Relaxed structures from a DFT study of the etch step (*O)3SiH + HCl(g) → (*O)2SiHCl + *OH (HCl breaking the Si-O back bond) on α-cristobalite SiO2(101) with 4.9 Si-H per nm²

They can include metastable forms, forms that only their symmetry keeps from distorting, and reference structures, such as a clean host or a free molecule. Many lattices were held, and may come from another functional. Learned potentials proposed many of the starting structures, and made any amorphous part.

A slab (1 Cl, 17 H, 56 O and 32 Si atoms), relaxed in r2SCAN+rVV10 with the first 40 atoms held:
106
Lattice="12.8567 0 0 -2.0524 12.6918 0 0 0 22.5" pbc="T T F"
H 7.08 2.814 6
H 3.353 5.987 6
H -0.375 9.16 6
H 8.755 12.333 6
H 1.73 0.184 6.474
H 10.859 3.357 6.474
H 7.132 6.53 6.474
H 3.405 9.703 6.474
O 5.86 1.102 7.332
O 2.133 4.275 7.332
O 11.262 7.448 7.332
O 7.535 10.621 7.332
Si 6.589 2.542 7.355
Si 2.862 5.715 7.355
Si -0.866 8.888 7.355
Si 8.264 12.061 7.355
Si 2.254 0.295 7.843
O 9.267 0.518 7.774
Si 11.383 3.467 7.843
O 5.539 3.691 7.774
Si 7.656 6.64 7.843
O 1.812 6.864 7.774
Si 3.929 9.813 7.843
O 10.941 10.037 7.774
O 0 2.816 7.898
O 9.129 5.989 7.898
O 5.402 9.162 7.898
O 1.675 12.335 7.898
Si 5.232 0.017 8.345
O 2.383 1.84 8.29
Si 1.505 3.19 8.345
O 11.512 5.013 8.29
Si 10.634 6.363 8.345
O 7.785 8.186 8.29
Si 6.907 9.536 8.345
O 4.058 11.358 8.29
O 7.806 2.577 8.414
O 4.078 5.75 8.414
O 0.351 8.923 8.414
O 9.481 12.096 8.414
Si 9.103 1.721 8.844
Si 5.377 4.893 8.846
Si 1.649 8.065 8.845
Si 10.779 11.238 8.845
O 10.41 2.672 8.868
O 6.681 5.847 8.866
O 2.954 9.019 8.867
O -0.773 12.192 8.867
O 5.264 0.644 9.835
O 1.536 3.81 9.839
O 10.672 6.996 9.832
O 6.951 10.159 9.836
O 8.892 1.135 10.335
O 5.173 4.299 10.331
O 1.441 7.471 10.329
O 10.567 10.645 10.329
Si 4.69 0.369 11.317
O 0.209 2.108 11.325
Si 0.968 3.538 11.324
O 9.356 5.271 11.285
Si 10.099 6.707 11.312
O 5.606 8.462 11.312
Si 6.378 9.881 11.316
O 1.884 11.631 11.313
O 3.656 1.536 11.73
O -0.071 4.706 11.728
O 9.051 7.864 11.726
O 5.351 11.064 11.709
Si 9.499 1.296 11.822
Si 5.774 4.46 11.824
Si 2.042 7.629 11.821
Si -1.687 10.795 11.821
O 10.957 0.616 11.912
O 7.243 3.795 11.905
O 3.508 6.958 11.905
O -0.218 10.13 11.899
O 5.922 6.016 12.241
O 2.193 9.184 12.243
O 9.637 2.84 12.278
Si 8.75 4.2 12.343
Si 5.018 7.355 12.341
Si 1.29 10.525 12.34
O -1.545 12.348 12.252
O 5.893 0.388 12.399
Si 12.472 1.003 12.351
O 2.165 3.564 12.409
O 11.293 6.735 12.403
O 7.569 9.9 12.409
Si 3.489 2.724 12.829
O 4.778 3.7 12.836
Si -0.243 5.893 12.825
O 1.048 6.868 12.838
Si 8.888 9.05 12.825
O 10.181 10.023 12.835
Si 5.154 12.231 12.815
O 8.496 0.538 12.852
H 12.512 1.517 13.726
H 8.81 4.761 13.697
H 5.063 7.877 13.714
H 1.333 11.045 13.713
H 3.315 2.177 14.177
H -0.419 5.348 14.173
H 8.714 8.506 14.174
H 4.991 11.68 14.162
H 8.07 1.671 14.439
Cl 7.465 2.345 15.357

A slab (1 Cl, 17 H, 56 O and 32 Si atoms), relaxed in r2SCAN+rVV10 with the first 40 atoms held:
106
Lattice="12.8567 0 0 -2.0524 12.6918 0 0 0 22.5" pbc="T T F"
H 7.08 2.814 6
H 3.353 5.987 6
H -0.375 9.16 6
H 8.755 12.333 6
H 1.73 0.184 6.474
H 10.859 3.357 6.474
H 7.132 6.53 6.474
H 3.405 9.703 6.474
O 5.86 1.102 7.332
O 2.133 4.275 7.332
O 11.262 7.448 7.332
O 7.535 10.621 7.332
Si 6.589 2.542 7.355
Si 2.862 5.715 7.355
Si -0.866 8.888 7.355
Si 8.264 12.061 7.355
Si 2.254 0.295 7.843
O 9.267 0.518 7.774
Si 11.383 3.467 7.843
O 5.539 3.691 7.774
Si 7.656 6.64 7.843
O 1.812 6.864 7.774
Si 3.929 9.813 7.843
O 10.941 10.037 7.774
O 0 2.816 7.898
O 9.129 5.989 7.898
O 5.402 9.162 7.898
O 1.675 12.335 7.898
Si 5.232 0.017 8.345
O 2.383 1.84 8.29
Si 1.505 3.19 8.345
O 11.512 5.013 8.29
Si 10.634 6.363 8.345
O 7.785 8.186 8.29
Si 6.907 9.536 8.345
O 4.058 11.358 8.29
O 7.806 2.577 8.414
O 4.078 5.75 8.414
O 0.351 8.923 8.414
O 9.481 12.096 8.414
Si 9.104 1.719 8.842
Si 5.377 4.893 8.846
Si 1.647 8.061 8.843
Si 10.774 11.238 8.844
O 10.409 2.674 8.864
O 6.68 5.848 8.866
O 2.951 9.019 8.869
O -0.773 12.187 8.868
O 1.56 3.842 9.823
O 10.704 7.02 9.821
O 6.928 10.157 9.844
O 5.263 0.605 9.86
O 8.918 1.119 10.326
O 5.184 4.291 10.33
O 1.443 7.418 10.308
O 10.515 10.655 10.325
O 9.297 5.367 11.247
Si 4.641 0.322 11.325
O 0.338 2.089 11.301
Si 1.025 3.55 11.313
Si 10.122 6.751 11.298
O 5.653 8.429 11.334
Si 6.397 9.868 11.34
O 1.792 11.602 11.275
O 3.647 1.53 11.715
O -0.065 4.662 11.736
O 9.119 7.939 11.713
Si 9.6 1.364 11.763
Si 5.815 4.427 11.813
Si 2.042 7.582 11.798
O -0.274 10.041 11.813
Si -1.702 10.788 11.8
O 5.377 11.029 11.796
O 11.051 0.653 11.852
O 7.292 3.774 11.87
O 3.525 6.951 11.888
O 9.797 2.944 12.068
O 2.129 9.142 12.192
O -1.471 12.333 12.222
Si 12.564 1 12.313
Si 8.803 4.209 12.262
O 5.935 5.979 12.258
Si 5.035 7.323 12.345
Si 1.212 10.472 12.29
O 2.234 3.618 12.385
O 11.306 6.707 12.397
O 7.59 9.905 12.424
O 5.776 0.234 12.491
O 8.583 0.725 12.84
Si 3.517 2.72 12.815
O 4.849 3.638 12.836
Si -0.237 5.857 12.823
O 1.07 6.809 12.829
Si 8.914 9.081 12.845
O 10.179 10.088 12.876
Si 4.491 11.594 13.019
H 3.512 10.574 13.378
H 8.878 0.598 13.746
H 12.596 1.51 13.693
H 8.873 4.681 13.653
H 5.061 7.837 13.723
H 1.173 10.985 13.665
H 3.311 2.179 14.16
H -0.425 5.326 14.175
H 8.747 8.501 14.18
Cl 5.388 11.796 14.866

A slab (1 Cl, 17 H, 56 O and 32 Si atoms), relaxed in r2SCAN+rVV10 with the first 40 atoms held:
106
Lattice="12.8567 0 0 -2.0524 12.6918 0 0 0 22.5" pbc="T T F"
H 7.08 2.814 6
H 3.353 5.987 6
H -0.375 9.16 6
H 8.755 12.333 6
H 1.73 0.184 6.474
H 10.859 3.357 6.474
H 7.132 6.53 6.474
H 3.405 9.703 6.474
O 5.86 1.102 7.332
O 2.133 4.275 7.332
O 11.262 7.448 7.332
O 7.535 10.621 7.332
Si 6.589 2.542 7.355
Si 2.862 5.715 7.355
Si -0.866 8.888 7.355
Si 8.264 12.061 7.355
Si 2.254 0.295 7.843
O 9.267 0.518 7.774
Si 11.383 3.467 7.843
O 5.539 3.691 7.774
Si 7.656 6.64 7.843
O 1.812 6.864 7.774
Si 3.929 9.813 7.843
O 10.941 10.037 7.774
O 0 2.816 7.898
O 9.129 5.989 7.898
O 5.402 9.162 7.898
O 1.675 12.335 7.898
Si 5.232 0.017 8.345
O 2.383 1.84 8.29
Si 1.505 3.19 8.345
O 11.512 5.013 8.29
Si 10.634 6.363 8.345
O 7.785 8.186 8.29
Si 6.907 9.536 8.345
O 4.058 11.358 8.29
O 7.806 2.577 8.414
O 4.078 5.75 8.414
O 0.351 8.923 8.414
O 9.481 12.096 8.414
Si 9.104 1.72 8.845
Si 5.376 4.893 8.844
Si 1.649 8.065 8.845
Si 10.779 11.238 8.845
O 10.409 2.674 8.867
O 6.682 5.845 8.868
O 2.954 9.019 8.867
O -0.773 12.193 8.867
O 5.268 0.643 9.835
O 1.538 3.821 9.833
O 10.671 6.99 9.835
O 6.937 10.161 9.836
O 8.9 1.127 10.33
O 5.168 4.298 10.332
O 1.443 7.469 10.33
O 10.577 10.643 10.33
Si 4.716 0.357 11.322
O 0.269 2.099 11.341
Si 0.994 3.543 11.325
O 9.377 5.262 11.31
Si 10.111 6.703 11.32
O 5.635 8.44 11.316
Si 6.376 9.879 11.323
O 1.915 11.617 11.323
O 3.666 1.516 11.731
O -0.056 4.691 11.748
O 9.061 7.856 11.736
O 5.327 11.03 11.743
Si 9.52 1.266 11.817
Si 5.799 4.451 11.81
Si 2.054 7.619 11.818
Si -1.668 10.787 11.82
O 10.996 0.613 11.87
O 7.264 3.788 11.89
O 3.521 6.946 11.89
O -0.199 10.12 11.891
O 2.209 9.17 12.249
Si 12.497 0.993 12.346
O 9.662 2.816 12.259
Si 8.776 4.168 12.347
O 5.921 5.995 12.262
Si 5.025 7.345 12.342
Si 1.307 10.512 12.343
O -1.517 12.338 12.257
O 5.923 0.401 12.395
O 2.22 3.596 12.382
O 11.314 6.737 12.399
O 7.584 9.905 12.398
O 8.55 0.473 12.828
Si 3.503 2.709 12.816
O 4.84 3.641 12.847
Si -0.23 5.89 12.833
O 1.069 6.854 12.841
Si 8.898 9.054 12.824
O 10.2 10.015 12.833
Si 5.178 12.231 12.834
H 12.515 1.503 13.724
H 8.816 4.705 13.712
H 5.057 7.866 13.716
H 1.34 11.029 13.719
H 3.317 2.183 14.171
H -0.412 5.355 14.184
H 8.717 8.517 14.175
H 4.988 11.692 14.181
H 6.029 2.891 14.272
Cl 6.799 2.424 15.197

A slab (1 Cl, 17 H, 56 O and 32 Si atoms), relaxed in r2SCAN+rVV10 with the first 40 atoms held:
106
Lattice="12.8567 0 0 -2.0524 12.6918 0 0 0 22.5" pbc="T T F"
H 7.08 2.814 6
H 3.353 5.987 6
H -0.375 9.16 6
H 8.755 12.333 6
H 1.73 0.184 6.474
H 10.859 3.357 6.474
H 7.132 6.53 6.474
H 3.405 9.703 6.474
O 5.86 1.102 7.332
O 2.133 4.275 7.332
O 11.262 7.448 7.332
O 7.535 10.621 7.332
Si 6.589 2.542 7.355
Si 2.862 5.715 7.355
Si -0.866 8.888 7.355
Si 8.264 12.061 7.355
Si 2.254 0.295 7.843
O 9.267 0.518 7.774
Si 11.383 3.467 7.843
O 5.539 3.691 7.774
Si 7.656 6.64 7.843
O 1.812 6.864 7.774
Si 3.929 9.813 7.843
O 10.941 10.037 7.774
O 0 2.816 7.898
O 9.129 5.989 7.898
O 5.402 9.162 7.898
O 1.675 12.335 7.898
Si 5.232 0.017 8.345
O 2.383 1.84 8.29
Si 1.505 3.19 8.345
O 11.512 5.013 8.29
Si 10.634 6.363 8.345
O 7.785 8.186 8.29
Si 6.907 9.536 8.345
O 4.058 11.358 8.29
O 7.806 2.577 8.414
O 4.078 5.75 8.414
O 0.351 8.923 8.414
O 9.481 12.096 8.414
Si 9.103 1.72 8.842
Si 5.377 4.893 8.846
Si 1.649 8.066 8.845
Si 10.779 11.238 8.846
O 10.409 2.672 8.868
O 6.681 5.847 8.866
O 2.954 9.02 8.867
O -0.773 12.192 8.866
O 5.266 0.645 9.835
O 1.539 3.817 9.835
O 10.669 6.993 9.834
O 6.945 10.162 9.835
O 8.895 1.12 10.328
O 5.174 4.299 10.331
O 1.444 7.474 10.331
O 10.573 10.648 10.331
Si 4.698 0.38 11.321
O 0.214 2.12 11.321
Si 0.97 3.55 11.32
O 9.339 5.298 11.316
Si 10.1 6.725 11.319
O 5.612 8.474 11.327
Si 6.38 9.895 11.321
O 1.899 11.639 11.33
O 3.662 1.547 11.729
O -0.069 4.719 11.721
O 9.063 7.895 11.722
O 5.351 11.078 11.718
Si 9.514 1.3 11.806
Si 5.776 4.463 11.822
Si 2.047 7.633 11.822
Si -1.676 10.808 11.821
O 10.971 0.619 11.907
O 7.242 3.792 11.91
O 3.514 6.963 11.903
O -0.21 10.138 11.9
O 9.655 2.851 12.226
O 5.928 6.02 12.237
O 2.2 9.188 12.243
O -1.527 12.362 12.242
Si 8.752 4.193 12.347
Si 5.022 7.358 12.346
Si 1.298 10.529 12.348
O 5.907 0.414 12.399
Si 12.483 1.014 12.35
O 2.17 3.579 12.403
O 11.299 6.749 12.403
O 7.577 9.926 12.406
O 8.518 0.545 12.849
Si 3.488 2.734 12.827
O 4.782 3.706 12.841
Si -0.24 5.901 12.824
O 1.054 6.873 12.84
Si 8.895 9.076 12.826
O 10.189 10.048 12.842
Si 5.165 12.253 12.816
H 12.524 1.527 13.725
H 8.804 4.703 13.722
H 5.065 7.868 13.723
H 1.338 11.04 13.725
H 3.309 2.187 14.173
H -0.419 5.35 14.169
H 8.715 8.527 14.172
H 5.001 11.715 14.169
H 8.998 1.19 14.623
Cl 9.407 1.799 15.686

A slab (1 Cl, 17 H, 56 O and 32 Si atoms), relaxed in r2SCAN+rVV10 with the first 40 atoms held:
106
Lattice="12.8567 0 0 -2.0524 12.6918 0 0 0 22.5" pbc="T T F"
H 7.08 2.814 6
H 3.353 5.987 6
H -0.375 9.16 6
H 8.755 12.333 6
H 1.73 0.184 6.474
H 10.859 3.357 6.474
H 7.132 6.53 6.474
H 3.405 9.703 6.474
O 5.86 1.102 7.332
O 2.133 4.275 7.332
O 11.262 7.448 7.332
O 7.535 10.621 7.332
Si 6.589 2.542 7.355
Si 2.862 5.715 7.355
Si -0.866 8.888 7.355
Si 8.264 12.061 7.355
Si 2.254 0.295 7.843
O 9.267 0.518 7.774
Si 11.383 3.467 7.843
O 5.539 3.691 7.774
Si 7.656 6.64 7.843
O 1.812 6.864 7.774
Si 3.929 9.813 7.843
O 10.941 10.037 7.774
O 0 2.816 7.898
O 9.129 5.989 7.898
O 5.402 9.162 7.898
O 1.675 12.335 7.898
Si 5.232 0.017 8.345
O 2.383 1.84 8.29
Si 1.505 3.19 8.345
O 11.512 5.013 8.29
Si 10.634 6.363 8.345
O 7.785 8.186 8.29
Si 6.907 9.536 8.345
O 4.058 11.358 8.29
O 7.806 2.577 8.414
O 4.078 5.75 8.414
O 0.351 8.923 8.414
O 9.481 12.096 8.414
Si 9.104 1.719 8.845
Si 5.377 4.891 8.845
Si 1.65 8.068 8.845
Si 10.778 11.238 8.844
O 10.409 2.674 8.867
O 6.681 5.846 8.867
O 2.955 9.02 8.867
O -0.773 12.19 8.867
O 5.267 0.64 9.837
O 1.539 3.813 9.837
O 10.67 6.984 9.838
O 6.943 10.163 9.835
O 8.899 1.12 10.328
O 5.166 4.288 10.325
O 1.449 7.499 10.342
O 10.561 10.639 10.324
Si 4.71 0.337 11.32
O 0.236 2.079 11.306
Si 0.979 3.515 11.321
O 9.367 5.253 11.31
Si 10.109 6.689 11.322
O 5.65 8.422 11.297
Si 6.385 9.863 11.319
O 1.927 11.582 11.295
O 3.652 1.48 11.748
O -0.068 4.668 11.743
O 9.061 7.843 11.743
O 5.33 11.009 11.746
Si 9.509 1.258 11.819
Si 5.781 4.424 11.813
Si 2.052 7.612 11.835
Si -1.68 10.778 11.811
O 10.978 0.592 11.888
O 7.252 3.761 11.878
O 3.527 6.967 11.909
O -0.209 10.111 11.863
O 5.925 5.975 12.248
Si 12.486 0.982 12.336
O 9.655 2.809 12.258
Si 8.756 4.154 12.336
Si 5.049 7.333 12.338
O 2.178 9.157 12.338
Si 1.283 10.522 12.335
O -1.526 12.327 12.251
O 5.909 0.365 12.402
O 2.185 3.538 12.398
O 11.314 6.718 12.401
O 7.588 9.893 12.399
O 8.524 0.481 12.831
Si 3.496 2.685 12.829
O 4.8 3.644 12.827
Si -0.234 5.862 12.832
O 1.071 6.821 12.838
Si 8.899 9.04 12.83
O 10.202 10.001 12.833
Si 5.172 12.208 12.833
H 12.524 1.508 13.707
H 8.782 4.681 13.707
H 5.11 7.864 13.705
H 1.294 11.08 13.694
H 3.315 2.158 14.183
H -0.415 5.328 14.184
H 8.719 8.508 14.182
H 4.992 11.676 14.185
H 2.682 9.009 14.383
Cl 2.918 8.963 15.646

A slab (1 Cl, 17 H, 56 O and 32 Si atoms), relaxed in r2SCAN+rVV10 with the first 40 atoms held:
106
Lattice="12.8567 0 0 -2.0524 12.6918 0 0 0 22.5" pbc="T T F"
H 7.08 2.814 6
H 3.353 5.987 6
H -0.375 9.16 6
H 8.755 12.333 6
H 1.73 0.184 6.474
H 10.859 3.357 6.474
H 7.132 6.53 6.474
H 3.405 9.703 6.474
O 5.86 1.102 7.332
O 2.133 4.275 7.332
O 11.262 7.448 7.332
O 7.535 10.621 7.332
Si 6.589 2.542 7.355
Si 2.862 5.715 7.355
Si -0.866 8.888 7.355
Si 8.264 12.061 7.355
Si 2.254 0.295 7.843
O 9.267 0.518 7.774
Si 11.383 3.467 7.843
O 5.539 3.691 7.774
Si 7.656 6.64 7.843
O 1.812 6.864 7.774
Si 3.929 9.813 7.843
O 10.941 10.037 7.774
O 0 2.816 7.898
O 9.129 5.989 7.898
O 5.402 9.162 7.898
O 1.675 12.335 7.898
Si 5.232 0.017 8.345
O 2.383 1.84 8.29
Si 1.505 3.19 8.345
O 11.512 5.013 8.29
Si 10.634 6.363 8.345
O 7.785 8.186 8.29
Si 6.907 9.536 8.345
O 4.058 11.358 8.29
O 7.806 2.577 8.414
O 4.078 5.75 8.414
O 0.351 8.923 8.414
O 9.481 12.096 8.414
Si 9.104 1.72 8.842
Si 5.377 4.893 8.846
Si 1.649 8.065 8.846
Si 10.779 11.238 8.846
O 10.409 2.672 8.868
O 6.681 5.847 8.866
O 2.954 9.02 8.866
O -0.773 12.192 8.866
O 5.266 0.645 9.835
O 1.538 3.817 9.835
O 10.669 6.992 9.834
O 6.946 10.162 9.835
O 8.896 1.121 10.328
O 5.174 4.298 10.331
O 1.444 7.473 10.331
O 10.572 10.647 10.331
Si 4.7 0.378 11.321
O 0.216 2.118 11.322
Si 0.971 3.548 11.321
O 9.342 5.296 11.319
Si 10.101 6.723 11.32
O 5.615 8.472 11.327
Si 6.382 9.894 11.321
O 1.901 11.637 11.33
O 3.663 1.544 11.73
O -0.069 4.716 11.724
O 9.063 7.892 11.724
O 5.351 11.074 11.719
Si 9.515 1.298 11.807
Si 5.778 4.462 11.822
Si 2.049 7.631 11.822
Si -1.676 10.806 11.821
O 10.973 0.618 11.908
O 7.244 3.79 11.909
O 3.516 6.961 11.901
O -0.209 10.137 11.897
O 9.655 2.847 12.232
O 5.929 6.018 12.238
O 2.201 9.185 12.245
O -1.526 12.36 12.243
Si 8.752 4.191 12.348
Si 5.024 7.357 12.345
Si 1.299 10.527 12.346
O 5.909 0.414 12.397
Si 12.485 1.012 12.352
O 2.172 3.578 12.403
O 11.301 6.75 12.403
O 7.579 9.925 12.407
O 8.52 0.54 12.848
Si 3.489 2.733 12.827
O 4.784 3.703 12.841
Si -0.239 5.9 12.825
O 1.057 6.87 12.841
Si 8.897 9.074 12.827
O 10.191 10.045 12.841
Si 5.165 12.251 12.817
H 12.528 1.525 13.726
H 8.801 4.7 13.724
H 5.065 7.867 13.722
H 1.337 11.039 13.723
H 3.31 2.186 14.174
H -0.42 5.352 14.171
H 8.717 8.526 14.173
H 5.002 11.715 14.17
H 9.058 1.099 14.628
Cl 9.507 1.624 15.718

A slab (1 Cl, 17 H, 56 O and 32 Si atoms), relaxed in r2SCAN+rVV10 with the first 40 atoms held:
106
Lattice="12.8567 0 0 -2.0524 12.6918 0 0 0 22.5" pbc="T T F"
H 7.08 2.814 6
H 3.353 5.987 6
H -0.375 9.16 6
H 8.755 12.333 6
H 1.73 0.184 6.474
H 10.859 3.357 6.474
H 7.132 6.53 6.474
H 3.405 9.703 6.474
O 5.86 1.102 7.332
O 2.133 4.275 7.332
O 11.262 7.448 7.332
O 7.535 10.621 7.332
Si 6.589 2.542 7.355
Si 2.862 5.715 7.355
Si -0.866 8.888 7.355
Si 8.264 12.061 7.355
Si 2.254 0.295 7.843
O 9.267 0.518 7.774
Si 11.383 3.467 7.843
O 5.539 3.691 7.774
Si 7.656 6.64 7.843
O 1.812 6.864 7.774
Si 3.929 9.813 7.843
O 10.941 10.037 7.774
O 0 2.816 7.898
O 9.129 5.989 7.898
O 5.402 9.162 7.898
O 1.675 12.335 7.898
Si 5.232 0.017 8.345
O 2.383 1.84 8.29
Si 1.505 3.19 8.345
O 11.512 5.013 8.29
Si 10.634 6.363 8.345
O 7.785 8.186 8.29
Si 6.907 9.536 8.345
O 4.058 11.358 8.29
O 7.806 2.577 8.414
O 4.078 5.75 8.414
O 0.351 8.923 8.414
O 9.481 12.096 8.414
Si 9.102 1.718 8.847
Si 5.377 4.895 8.845
Si 1.649 8.066 8.847
Si 10.78 11.238 8.846
O 10.407 2.669 8.87
O 6.682 5.846 8.865
O 2.953 9.022 8.863
O -0.772 12.193 8.864
O 5.283 0.621 9.848
O 1.522 3.829 9.83
O 10.651 7.007 9.829
O 6.994 10.14 9.83
O 8.867 1.109 10.335
O 5.178 4.305 10.331
O 1.445 7.483 10.334
O 10.584 10.659 10.336
H 5.406 11.927 10.866
Si 4.653 0.488 11.332
O 0.092 2.213 11.312
Si 0.893 3.617 11.299
O 9.187 5.439 11.322
Si 10.025 6.825 11.305
Si 6.314 9.971 11.288
O 5.539 8.556 11.395
O 5.231 11.168 11.436
O 1.882 11.747 11.464
O 3.572 1.67 11.583
O -0.12 4.824 11.651
O 9.037 8.05 11.661
Si 9.454 1.381 11.827
Si 5.725 4.51 11.838
Si 2.006 7.686 11.838
Si -1.708 10.884 11.835
O 10.895 0.676 11.974
O 7.184 3.827 11.998
O 3.464 7.007 11.977
O -0.24 10.232 11.977
O 9.641 2.965 12.102
O 5.882 6.072 12.221
O 2.158 9.245 12.227
O -1.574 12.456 12.197
Si 8.709 4.272 12.334
O 5.82 0.714 12.42
Si 12.418 1.087 12.351
O 2.064 3.632 12.416
O 11.207 6.803 12.41
Si 4.979 7.411 12.393
O 7.485 10.041 12.403
Si 1.28 10.59 12.424
Si 3.404 2.785 12.76
O 4.687 3.773 12.829
Si -0.311 5.969 12.792
O 0.97 6.957 12.84
Si 8.818 9.2 12.794
O 10.113 10.174 12.85
O 8.437 0.737 12.895
Si 6.963 0.641 13.551
H 12.507 1.593 13.728
H 8.833 4.724 13.727
H 5.052 7.872 13.784
H 1.325 11.025 13.825
H 3.257 2.149 14.074
H -0.477 5.371 14.119
H 8.642 8.602 14.121
H 6.775 1.755 14.486
Cl 4.748 11.602 14.615

A slab (1 Cl, 17 H, 56 O and 32 Si atoms), relaxed in r2SCAN+rVV10 with the first 40 atoms held:
106
Lattice="12.8567 0 0 -2.0524 12.6918 0 0 0 22.5" pbc="T T F"
H 7.08 2.814 6
H 3.353 5.987 6
H -0.375 9.16 6
H 8.755 12.333 6
H 1.73 0.184 6.474
H 10.859 3.357 6.474
H 7.132 6.53 6.474
H 3.405 9.703 6.474
O 5.86 1.102 7.332
O 2.133 4.275 7.332
O 11.262 7.448 7.332
O 7.535 10.621 7.332
Si 6.589 2.542 7.355
Si 2.862 5.715 7.355
Si -0.866 8.888 7.355
Si 8.264 12.061 7.355
Si 2.254 0.295 7.843
O 9.267 0.518 7.774
Si 11.383 3.467 7.843
O 5.539 3.691 7.774
Si 7.656 6.64 7.843
O 1.812 6.864 7.774
Si 3.929 9.813 7.843
O 10.941 10.037 7.774
O 0 2.816 7.898
O 9.129 5.989 7.898
O 5.402 9.162 7.898
O 1.675 12.335 7.898
Si 5.232 0.017 8.345
O 2.383 1.84 8.29
Si 1.505 3.19 8.345
O 11.512 5.013 8.29
Si 10.634 6.363 8.345
O 7.785 8.186 8.29
Si 6.907 9.536 8.345
O 4.058 11.358 8.29
O 7.806 2.577 8.414
O 4.078 5.75 8.414
O 0.351 8.923 8.414
O 9.481 12.096 8.414
Si 9.103 1.717 8.848
Si 5.378 4.893 8.846
Si 1.649 8.066 8.845
Si 10.78 11.24 8.843
O 10.407 2.673 8.866
O 6.682 5.845 8.867
O 2.954 9.023 8.872
O -0.771 12.193 8.867
O 5.257 0.638 9.839
O 1.531 3.819 9.834
O 10.656 6.991 9.836
O 6.948 10.15 9.834
O 8.893 1.123 10.332
O 5.172 4.296 10.331
O 1.448 7.478 10.333
O 10.59 10.648 10.329
Si 4.698 0.44 11.335
O 0.149 2.153 11.312
Si 0.929 3.568 11.309
O 9.271 5.347 11.331
Si 10.063 6.759 11.319
O 5.698 8.34 11.294
Si 6.328 9.84 11.294
O 2.035 11.639 11.463
O 3.541 1.53 11.644
H 4.252 10.533 11.641
O 5.144 10.898 11.622
O -0.091 4.759 11.692
O 9.048 7.953 11.704
Si 9.488 1.306 11.821
Si 5.754 4.406 11.834
Si 2.048 7.632 11.825
Si -1.674 10.839 11.82
O 10.941 0.613 11.933
O 7.228 3.745 11.924
O 3.511 6.956 11.915
O -0.189 10.198 11.911
O 9.669 2.879 12.186
O 2.218 9.191 12.244
O -1.534 12.399 12.224
Si 12.451 1.032 12.345
Si 8.736 4.195 12.336
O 5.892 5.939 12.32
O 5.867 0.691 12.408
O 2.116 3.582 12.41
O 11.263 6.769 12.406
Si 5.035 7.309 12.355
O 7.525 9.98 12.373
Si 1.316 10.534 12.41
Si 3.417 2.69 12.784
O 4.745 3.615 12.812
Si -0.267 5.926 12.808
O 1.029 6.899 12.837
Si 8.851 9.144 12.798
O 10.168 10.093 12.83
O 8.497 0.593 12.872
Si 7.024 0.64 13.526
H 12.511 1.547 13.72
H 8.784 4.679 13.723
H 5.071 7.881 13.708
H 1.317 10.98 13.808
H 3.246 2.104 14.117
H -0.437 5.36 14.149
H 8.666 8.595 14.143
H 6.902 1.828 14.378
Cl 4.707 11.703 14.729

A slab (1 Cl, 17 H, 56 O and 32 Si atoms), relaxed in r2SCAN+rVV10 with the first 40 atoms held:
106
Lattice="12.8567 0 0 -2.0524 12.6918 0 0 0 22.5" pbc="T T F"
H 7.08 2.814 6
H 3.353 5.987 6
H -0.375 9.16 6
H 8.755 12.333 6
H 1.73 0.184 6.474
H 10.859 3.357 6.474
H 7.132 6.53 6.474
H 3.405 9.703 6.474
O 5.86 1.102 7.332
O 2.133 4.275 7.332
O 11.262 7.448 7.332
O 7.535 10.621 7.332
Si 6.589 2.542 7.355
Si 2.862 5.715 7.355
Si -0.866 8.888 7.355
Si 8.264 12.061 7.355
Si 2.254 0.294 7.843
O 9.266 0.518 7.774
Si 11.383 3.467 7.843
O 5.539 3.691 7.774
Si 7.656 6.64 7.843
O 1.812 6.864 7.774
Si 3.929 9.813 7.843
O 10.942 10.037 7.774
O 0 2.816 7.898
O 9.129 5.989 7.898
O 5.402 9.162 7.898
O 1.675 12.335 7.898
Si 5.232 0.017 8.345
O 2.383 1.84 8.29
Si 1.505 3.19 8.345
O 11.512 5.013 8.29
Si 10.634 6.363 8.345
O 7.785 8.186 8.29
Si 6.907 9.536 8.345
O 4.058 11.358 8.29
O 7.806 2.577 8.414
O 4.078 5.75 8.414
O 0.351 8.923 8.414
O 9.48 12.096 8.414
Si 9.103 1.717 8.849
Si 5.377 4.892 8.846
Si 1.649 8.066 8.846
Si 10.78 11.24 8.843
O 10.407 2.673 8.866
O 6.682 5.845 8.867
O 2.954 9.024 8.873
O -0.771 12.193 8.867
O 5.258 0.639 9.839
O 1.531 3.821 9.834
O 10.654 6.993 9.836
O 6.951 10.149 9.834
O 8.892 1.123 10.333
O 5.171 4.296 10.331
O 1.449 7.48 10.335
O 10.588 10.649 10.33
Si 4.698 0.443 11.335
O 0.144 2.156 11.309
Si 0.926 3.571 11.308
O 9.266 5.355 11.334
Si 10.06 6.766 11.319
O 5.696 8.344 11.295
Si 6.326 9.844 11.293
O 2.041 11.639 11.462
O 3.538 1.531 11.645
H 4.244 10.556 11.567
O 5.142 10.903 11.619
O -0.094 4.762 11.69
O 9.047 7.962 11.701
Si 9.487 1.311 11.822
Si 5.752 4.408 11.834
Si 2.046 7.634 11.829
Si -1.676 10.844 11.82
O 10.938 0.616 11.936
O 7.226 3.747 11.924
O 3.51 6.96 11.919
O -0.19 10.205 11.911
O 9.669 2.885 12.179
O 2.212 9.193 12.247
O -1.536 12.404 12.222
Si 12.449 1.037 12.344
Si 8.734 4.199 12.335
O 5.89 5.942 12.319
O 5.867 0.7 12.407
O 2.112 3.583 12.41
O 11.261 6.774 12.405
Si 5.034 7.314 12.358
O 7.52 9.987 12.376
Si 1.315 10.538 12.411
Si 3.415 2.692 12.783
O 4.742 3.617 12.811
Si -0.271 5.928 12.807
O 1.028 6.898 12.839
Si 8.848 9.151 12.797
O 10.165 10.1 12.831
O 8.495 0.606 12.876
Si 7.02 0.645 13.528
H 12.514 1.552 13.719
H 8.782 4.678 13.723
H 5.074 7.882 13.711
H 1.314 10.989 13.807
H 3.244 2.107 14.117
H -0.443 5.361 14.147
H 8.664 8.598 14.141
H 6.892 1.829 14.387
Cl 4.703 11.701 14.718
